Relaxed structures: Ge/GaAs0.5P0.375Sb0.125 on GaAs(110)

Each layer is strained to the substrate's lattice, and an alloy is one quasirandom cell.

Bulk GaAs0.5P0.375Sb0.125, strained in its (110) plane (8 As, 16 Ga, 6 P and 2 Sb atoms), relaxed in r2SCAN+rVV10:
32
Lattice="7.9917 0 0 0 11.302 0 0 0 7.946" pbc="T T T"
Ga 0.052 5.643 0.941
Ga 3.992 11.279 0.947
P 2.014 4.257 0.972
As 5.98 4.257 0.974
Ga 3.946 5.69 0.987
As 2.013 9.867 0.982
As 5.978 9.871 0.98
Ga 0.003 11.231 0.991
Ga 2 2.812 2.843
Ga 5.994 2.758 2.895
As 0.014 7.116 2.947
P 3.979 7.118 2.945
As 0.018 1.364 2.95
As 3.979 1.365 2.954
Ga 2.049 8.51 3.009
Ga 5.94 8.463 2.959
Sb 2.013 4.265 4.977
Sb 5.977 4.266 4.98
Ga 0.001 5.839 5.023
Ga 3.993 5.887 4.964
P 2.014 9.864 4.984
As 5.981 9.867 4.982
Ga 0.054 11.243 4.969
Ga 3.944 11.287 5.02
Ga 2.001 8.464 6.93
As 0.016 1.367 6.981
P 3.978 1.36 6.987
Ga 5.937 2.708 7.032
P 0.015 7.12 6.991
P 3.982 7.118 6.983
Ga 5.992 8.42 6.977
Ga 2.053 2.761 7.08

A superlattice of the two layers (16 As, 32 Ga, 64 Ge, 12 P and 4 Sb atoms), relaxed in r2SCAN:
128
Lattice="7.9917 0 0 0 11.302 0 0 0 31.8794" pbc="T T T"
Ge 0.002 5.695 0.94
Ge 3.994 5.712 0.94
Ge 3.994 0.015 1.018
Ge 2.007 4.27 0.965
Ge 5.984 4.265 0.954
Ge 2.002 9.904 0.974
Ge 5.988 9.904 0.988
Ge 0 11.29 1.062
Ge 3.997 1.519 2.968
Ge 7.99 1.516 2.983
Ge 1.998 2.938 3.014
Ge 5.994 2.943 3.01
Ge 3.997 7.133 2.959
Ge 7.99 7.13 2.953
Ge 2 8.544 2.993
Ge 5.991 8.548 3.006
Ge 0 0.084 4.978
Ge 3.996 0.081 4.964
Ge 1.997 4.316 5.021
Ge 5.994 4.317 5.018
Ge 0 5.727 4.972
Ge 3.996 5.724 4.974
Ge 1.997 9.964 4.986
Ge 5.995 9.965 4.997
Ge 0.001 1.486 6.986
Ge 3.996 1.485 6.977
Ge 1.998 2.9 7.012
Ge 5.994 2.899 7.005
Ge 0.001 7.144 6.973
Ge 3.996 7.142 6.976
Ge 1.999 8.558 6.99
Ge 5.994 8.556 6.997
Ge 0.001 0.073 8.983
Ge 3.996 0.074 8.978
Ge 1.999 4.314 9.009
Ge 5.994 4.315 8.997
Ge 0.001 5.731 8.978
Ge 3.996 5.732 8.984
Ge 1.999 9.964 8.994
Ge 5.994 9.965 8.998
Ge -0.001 1.482 10.981
Ge 3.997 1.482 10.979
Ge 1.999 2.895 11.007
Ge 5.994 2.898 10.991
Ge 0 7.147 10.977
Ge 3.997 7.146 10.989
Ge 1.998 8.559 11.001
Ge 5.994 8.562 11.004
Ge 0.003 0.097 12.995
Ge 3.994 0.092 12.992
Ge 1.997 4.328 12.995
Ge 5.996 4.326 12.976
Ge 0.001 5.738 12.973
Ge 3.996 5.733 12.987
Ge 1.997 9.976 13.004
Ge 5.996 9.973 13.012
Ge 5.993 2.871 14.937
Ge 0.004 1.463 15.026
Ge 3.992 1.469 15.015
Ge 2 2.899 14.986
Ge 0.009 7.058 15.026
Ge 3.988 7.059 15.041
Ge 1.999 8.477 14.95
Ge 5.993 8.461 14.954
Ga 0.001 11.244 16.923
Ga 3.995 11.264 16.922
P 2.006 4.194 16.974
As 5.988 4.205 16.993
Ga 0.056 5.59 16.985
Ga 3.941 5.628 17.033
As 2.006 9.84 16.984
As 5.985 9.837 16.97
Ga 1.999 2.704 18.815
Ga 5.994 2.644 18.87
Ga 5.943 8.39 18.947
As 0.02 1.266 18.959
As 3.977 1.266 18.978
As 0.016 7.053 18.979
P 3.978 7.055 18.976
Ga 2.046 8.443 19.009
Sb 2.013 4.192 20.939
Sb 5.976 4.193 20.941
Ga 0.002 5.768 21.038
Ga 3.992 5.819 20.977
P 2.014 9.79 20.986
As 5.98 9.794 20.971
Ga 0.055 11.162 20.977
Ga 3.943 11.207 21.037
Ga 2.001 8.387 22.928
As 0.014 1.297 22.976
P 3.978 1.29 22.988
Ga 5.936 2.64 23.005
Ga 2.052 2.691 23.05
P 0.014 7.045 23.002
P 3.982 7.043 22.99
Ga 5.992 8.345 22.965
P 2.014 4.183 24.891
As 5.98 4.182 24.9
Ga 0.052 5.566 24.886
Ga 3.946 5.611 24.926
As 2.011 9.798 24.916
As 5.979 9.799 24.91
Ga 0.001 11.164 24.933
Ga 3.992 11.209 24.892
Ga 2 2.747 26.767
Ga 5.994 2.692 26.829
As 0.019 1.299 26.893
As 3.978 1.301 26.896
As 0.015 7.033 26.89
P 3.979 7.038 26.876
Ga 2.049 8.428 26.931
Ga 5.941 8.379 26.878
Sb 2.015 4.185 28.913
Sb 5.975 4.188 28.929
Ga 3.993 5.813 28.896
P 2.015 9.784 28.892
As 5.98 9.787 28.884
Ga 0.052 11.147 28.891
Ga 3.947 11.196 28.945
Ga 0.001 5.762 28.973
As 0.006 1.301 30.888
P 3.986 1.281 30.909
P 0.006 7.108 30.904
P 3.99 7.108 30.879
Ga 5.992 8.43 30.935
Ga 2 8.466 30.89
Ga 2.056 2.672 31.016
Ga 5.932 2.655 31.012
